Relaxed structures from a DFT study of atomic O adsorbed on Ir(111) precovered with 7.8 O per nm²

They can include metastable forms and reference structures, such as a clean host or a free molecule. Learned potentials proposed many of the starting structures, and made any amorphous part.

A slab (Ir96O9), relaxed in rev-vdW-DF2 with the first 64 atoms held:
105
Lattice="10.9144 0 0 -5.4572 9.4522 0 0 0 25" pbc="T T F"
Ir 1.364 0.788 6
Ir 4.093 0.788 6
Ir 6.822 0.788 6
Ir 9.55 0.788 6
Ir 0 3.151 6
Ir 2.729 3.151 6
Ir 5.457 3.151 6
Ir 8.186 3.151 6
Ir -1.364 5.514 6
Ir 1.364 5.514 6
Ir 4.093 5.514 6
Ir 6.822 5.514 6
Ir -2.729 7.877 6
Ir 0 7.877 6
Ir 2.729 7.877 6
Ir 5.457 7.877 6
Ir 0 0 8.228
Ir 2.729 0 8.228
Ir 5.457 0 8.228
Ir 8.186 0 8.228
Ir -1.364 2.363 8.228
Ir 1.364 2.363 8.228
Ir 4.093 2.363 8.228
Ir 6.822 2.363 8.228
Ir -2.729 4.726 8.228
Ir 0 4.726 8.228
Ir 2.729 4.726 8.228
Ir 5.457 4.726 8.228
Ir -4.093 7.089 8.228
Ir -1.364 7.089 8.228
Ir 1.364 7.089 8.228
Ir 4.093 7.089 8.228
Ir 0 1.575 10.456
Ir 2.729 1.575 10.456
Ir 5.457 1.575 10.456
Ir 8.186 1.575 10.456
Ir -1.364 3.938 10.456
Ir 1.364 3.938 10.456
Ir 4.093 3.938 10.456
Ir 6.822 3.938 10.456
Ir -2.729 6.301 10.456
Ir 0 6.301 10.456
Ir 2.729 6.301 10.456
Ir 5.457 6.301 10.456
Ir -4.093 8.665 10.456
Ir -1.364 8.665 10.456
Ir 1.364 8.665 10.456
Ir 4.093 8.665 10.456
Ir 1.364 0.788 12.684
Ir 4.093 0.788 12.684
Ir 6.822 0.788 12.684
Ir 9.55 0.788 12.684
Ir 0 3.151 12.684
Ir 2.729 3.151 12.684
Ir 5.457 3.151 12.684
Ir 8.186 3.151 12.684
Ir -1.364 5.514 12.684
Ir 1.364 5.514 12.684
Ir 4.093 5.514 12.684
Ir 6.822 5.514 12.684
Ir -2.729 7.877 12.684
Ir 0 7.877 12.684
Ir 2.729 7.877 12.684
Ir 5.457 7.877 12.684
Ir 2.717 0.009 14.922
Ir 1.366 2.365 14.916
Ir 4.113 2.372 14.919
Ir 6.829 2.36 14.911
Ir 9.536 2.356 14.891
Ir -2.724 4.742 14.884
Ir 0.016 4.712 14.888
Ir 2.731 4.729 14.864
Ir 5.435 4.729 14.925
Ir -1.361 7.081 14.91
Ir 1.383 7.105 14.913
Ir 6.805 7.081 14.89
Ir -5.439 9.442 14.892
Ir -0.018 9.442 14.9
Ir 2.745 9.435 14.895
Ir 4.093 7.085 14.96
Ir -0.003 1.616 17.104
Ir 2.623 1.591 17.145
Ir -1.358 3.938 17.059
Ir 6.862 3.909 17.098
Ir 0.001 6.294 17.08
Ir -1.324 8.565 17.136
Ir 1.367 8.658 17.114
Ir 5.538 1.647 17.159
Ir 8.2 1.65 17.179
Ir 1.293 3.92 17.213
Ir 4.097 3.902 17.196
Ir -2.64 6.25 17.185
Ir 5.488 6.294 17.235
Ir 2.673 6.369 17.211
Ir -4.062 8.714 17.174
Ir 4.064 8.677 17.183
O 4.106 0.784 18.299
O 9.591 0.874 18.443
O 6.913 5.398 18.449
O 4.045 5.501 18.44
O 6.845 0.741 18.457
O 2.688 3.119 18.48
O 1.259 5.541 18.472
O -2.666 7.844 18.47
O 5.469 7.94 18.452

A slab (Ir96O9), relaxed in rev-vdW-DF2 with the first 64 atoms held:
105
Lattice="10.9144 0 0 -5.4572 9.4522 0 0 0 25" pbc="T T F"
Ir 1.364 0.788 6
Ir 4.093 0.788 6
Ir 6.822 0.788 6
Ir 9.55 0.788 6
Ir 0 3.151 6
Ir 2.729 3.151 6
Ir 5.457 3.151 6
Ir 8.186 3.151 6
Ir -1.364 5.514 6
Ir 1.364 5.514 6
Ir 4.093 5.514 6
Ir 6.822 5.514 6
Ir -2.729 7.877 6
Ir 0 7.877 6
Ir 2.729 7.877 6
Ir 5.457 7.877 6
Ir 0 0 8.228
Ir 2.729 0 8.228
Ir 5.457 0 8.228
Ir 8.186 0 8.228
Ir -1.364 2.363 8.228
Ir 1.364 2.363 8.228
Ir 4.093 2.363 8.228
Ir 6.822 2.363 8.228
Ir -2.729 4.726 8.228
Ir 0 4.726 8.228
Ir 2.729 4.726 8.228
Ir 5.457 4.726 8.228
Ir -4.093 7.089 8.228
Ir -1.364 7.089 8.228
Ir 1.364 7.089 8.228
Ir 4.093 7.089 8.228
Ir 0 1.575 10.456
Ir 2.729 1.575 10.456
Ir 5.457 1.575 10.456
Ir 8.186 1.575 10.456
Ir -1.364 3.938 10.456
Ir 1.364 3.938 10.456
Ir 4.093 3.938 10.456
Ir 6.822 3.938 10.456
Ir -2.729 6.301 10.456
Ir 0 6.301 10.456
Ir 2.729 6.301 10.456
Ir 5.457 6.301 10.456
Ir -4.093 8.665 10.456
Ir -1.364 8.665 10.456
Ir 1.364 8.665 10.456
Ir 4.093 8.665 10.456
Ir 1.364 0.788 12.684
Ir 4.093 0.788 12.684
Ir 6.822 0.788 12.684
Ir 9.55 0.788 12.684
Ir 0 3.151 12.684
Ir 2.729 3.151 12.684
Ir 5.457 3.151 12.684
Ir 8.186 3.151 12.684
Ir -1.364 5.514 12.684
Ir 1.364 5.514 12.684
Ir 4.093 5.514 12.684
Ir 6.822 5.514 12.684
Ir -2.729 7.877 12.684
Ir 0 7.877 12.684
Ir 2.729 7.877 12.684
Ir 5.457 7.877 12.684
Ir 0.02 0.011 14.917
Ir 2.709 0.009 14.923
Ir 1.367 2.362 14.931
Ir 4.113 2.355 14.889
Ir 6.827 2.354 14.915
Ir 9.531 2.357 14.898
Ir -2.708 4.737 14.909
Ir 0.009 4.72 14.89
Ir 2.722 4.719 14.891
Ir 5.442 4.733 14.915
Ir -4.092 7.09 14.861
Ir -1.366 7.083 14.925
Ir 1.364 7.114 14.889
Ir 4.101 7.083 14.925
Ir -0.019 9.438 14.89
Ir 2.752 9.437 14.891
Ir -1.376 3.94 17.112
Ir 4.123 3.943 17.109
Ir 6.827 3.919 17.077
Ir 0.017 6.345 17.112
Ir 2.722 6.346 17.11
Ir 1.365 8.664 17.103
Ir 0.044 1.571 17.183
Ir 2.697 1.578 17.175
Ir 5.516 1.623 17.166
Ir 8.152 1.619 17.165
Ir 1.372 3.987 17.24
Ir -2.667 6.242 17.204
Ir 5.404 6.242 17.204
Ir -1.327 8.587 17.156
Ir 4.063 8.582 17.157
Ir -4.084 8.686 17.198
O 4.125 0.775 18.373
O 9.535 0.766 18.381
O 6.826 5.413 18.446
O 6.829 0.728 18.472
O -0.09 3.182 18.463
O 2.837 3.189 18.464
O 1.371 5.643 18.462
O -2.688 7.838 18.466
O 5.435 7.841 18.466

A slab (Ir96O9), relaxed in rev-vdW-DF2 with the first 64 atoms held:
105
Lattice="10.9144 0 0 -5.4572 9.4522 0 0 0 25" pbc="T T F"
Ir 1.364 0.788 6
Ir 4.093 0.788 6
Ir 6.822 0.788 6
Ir 9.55 0.788 6
Ir 0 3.151 6
Ir 2.729 3.151 6
Ir 5.457 3.151 6
Ir 8.186 3.151 6
Ir -1.364 5.514 6
Ir 1.364 5.514 6
Ir 4.093 5.514 6
Ir 6.822 5.514 6
Ir -2.729 7.877 6
Ir 0 7.877 6
Ir 2.729 7.877 6
Ir 5.457 7.877 6
Ir 0 0 8.228
Ir 2.729 0 8.228
Ir 5.457 0 8.228
Ir 8.186 0 8.228
Ir -1.364 2.363 8.228
Ir 1.364 2.363 8.228
Ir 4.093 2.363 8.228
Ir 6.822 2.363 8.228
Ir -2.729 4.726 8.228
Ir 0 4.726 8.228
Ir 2.729 4.726 8.228
Ir 5.457 4.726 8.228
Ir -4.093 7.089 8.228
Ir -1.364 7.089 8.228
Ir 1.364 7.089 8.228
Ir 4.093 7.089 8.228
Ir 0 1.575 10.456
Ir 2.729 1.575 10.456
Ir 5.457 1.575 10.456
Ir 8.186 1.575 10.456
Ir -1.364 3.938 10.456
Ir 1.364 3.938 10.456
Ir 4.093 3.938 10.456
Ir 6.822 3.938 10.456
Ir -2.729 6.301 10.456
Ir 0 6.301 10.456
Ir 2.729 6.301 10.456
Ir 5.457 6.301 10.456
Ir -4.093 8.665 10.456
Ir -1.364 8.665 10.456
Ir 1.364 8.665 10.456
Ir 4.093 8.665 10.456
Ir 1.364 0.788 12.684
Ir 4.093 0.788 12.684
Ir 6.822 0.788 12.684
Ir 9.55 0.788 12.684
Ir 0 3.151 12.684
Ir 2.729 3.151 12.684
Ir 5.457 3.151 12.684
Ir 8.186 3.151 12.684
Ir -1.364 5.514 12.684
Ir 1.364 5.514 12.684
Ir 4.093 5.514 12.684
Ir 6.822 5.514 12.684
Ir -2.729 7.877 12.684
Ir 0 7.877 12.684
Ir 2.729 7.877 12.684
Ir 5.457 7.877 12.684
Ir -1.357 2.366 14.86
Ir 1.365 2.357 14.935
Ir 4.094 2.364 14.855
Ir 6.827 2.357 14.921
Ir -2.727 4.744 14.898
Ir 0 4.721 14.933
Ir 2.73 4.727 14.861
Ir 5.456 4.718 14.929
Ir -1.363 7.08 14.942
Ir 1.366 7.088 14.855
Ir 4.09 7.08 14.934
Ir 6.817 7.087 14.861
Ir -5.44 9.445 14.898
Ir -2.729 9.448 14.94
Ir -0.012 9.444 14.892
Ir 2.734 9.449 14.924
Ir 0.004 1.57 17.13
Ir 5.473 1.587 17.117
Ir -1.362 3.927 17.128
Ir 4.085 3.928 17.124
Ir 2.724 6.285 17.123
Ir 1.392 8.658 17.114
Ir 8.13 1.527 17.168
Ir 2.667 1.574 17.185
Ir 1.294 3.887 17.198
Ir 6.743 3.865 17.167
Ir -0.024 6.226 17.185
Ir 5.362 6.226 17.188
Ir -2.727 6.258 17.198
Ir 4.001 8.614 17.168
Ir -4.111 8.675 17.194
Ir -1.364 8.658 17.203
O 9.57 0.796 18.423
O 4.141 0.858 18.424
O 8.209 3.143 18.42
O 2.755 3.18 18.448
O 6.774 5.448 18.433
O 1.412 5.508 18.45
O 5.394 7.85 18.422
O 0.09 7.87 18.418
O -2.751 7.848 18.473

A slab (Ir96O9), relaxed in rev-vdW-DF2 with the first 64 atoms held:
105
Lattice="10.9144 0 0 -5.4572 9.4522 0 0 0 25" pbc="T T F"
Ir 1.364 0.788 6
Ir 4.093 0.788 6
Ir 6.822 0.788 6
Ir 9.55 0.788 6
Ir 0 3.151 6
Ir 2.729 3.151 6
Ir 5.457 3.151 6
Ir 8.186 3.151 6
Ir -1.364 5.514 6
Ir 1.364 5.514 6
Ir 4.093 5.514 6
Ir 6.822 5.514 6
Ir -2.729 7.877 6
Ir 0 7.877 6
Ir 2.729 7.877 6
Ir 5.457 7.877 6
Ir 0 0 8.228
Ir 2.729 0 8.228
Ir 5.457 0 8.228
Ir 8.186 0 8.228
Ir -1.364 2.363 8.228
Ir 1.364 2.363 8.228
Ir 4.093 2.363 8.228
Ir 6.822 2.363 8.228
Ir -2.729 4.726 8.228
Ir 0 4.726 8.228
Ir 2.729 4.726 8.228
Ir 5.457 4.726 8.228
Ir -4.093 7.089 8.228
Ir -1.364 7.089 8.228
Ir 1.364 7.089 8.228
Ir 4.093 7.089 8.228
Ir 0 1.575 10.456
Ir 2.729 1.575 10.456
Ir 5.457 1.575 10.456
Ir 8.186 1.575 10.456
Ir -1.364 3.938 10.456
Ir 1.364 3.938 10.456
Ir 4.093 3.938 10.456
Ir 6.822 3.938 10.456
Ir -2.729 6.301 10.456
Ir 0 6.301 10.456
Ir 2.729 6.301 10.456
Ir 5.457 6.301 10.456
Ir -4.093 8.665 10.456
Ir -1.364 8.665 10.456
Ir 1.364 8.665 10.456
Ir 4.093 8.665 10.456
Ir 1.364 0.788 12.684
Ir 4.093 0.788 12.684
Ir 6.822 0.788 12.684
Ir 9.55 0.788 12.684
Ir 0 3.151 12.684
Ir 2.729 3.151 12.684
Ir 5.457 3.151 12.684
Ir 8.186 3.151 12.684
Ir -1.364 5.514 12.684
Ir 1.364 5.514 12.684
Ir 4.093 5.514 12.684
Ir 6.822 5.514 12.684
Ir -2.729 7.877 12.684
Ir 0 7.877 12.684
Ir 2.729 7.877 12.684
Ir 5.457 7.877 12.684
Ir 0.02 0.007 14.907
Ir 2.726 0.024 14.894
Ir 1.361 2.366 14.938
Ir 4.113 2.373 14.92
Ir 6.828 2.356 14.921
Ir 9.531 2.356 14.896
Ir -2.709 4.733 14.908
Ir 0.007 4.721 14.892
Ir 2.717 4.72 14.892
Ir 5.444 4.712 14.897
Ir -1.367 7.089 14.918
Ir 1.382 7.106 14.913
Ir 4.098 7.083 14.93
Ir 6.802 7.081 14.892
Ir -0.016 9.442 14.891
Ir 2.731 9.444 14.86
Ir -1.373 3.937 17.114
Ir 6.863 3.909 17.106
Ir -0.001 6.349 17.101
Ir 4.126 8.645 17.108
Ir -4.092 8.662 17.117
Ir 1.37 8.665 17.117
Ir 0.028 1.508 17.174
Ir 2.684 1.568 17.159
Ir 5.525 1.637 17.179
Ir 8.193 1.592 17.193
Ir 4.154 3.932 17.18
Ir 1.383 3.978 17.243
Ir -2.648 6.255 17.175
Ir 5.476 6.346 17.165
Ir 2.733 6.428 17.196
Ir -1.337 8.6 17.162
O 4.122 0.772 18.371
O -0.085 3.145 18.434
O 6.864 5.453 18.422
O 4.109 5.563 18.445
O -2.765 7.873 18.445
O 6.838 0.719 18.471
O 9.562 0.708 18.452
O 2.784 3.119 18.471
O 1.315 5.64 18.455
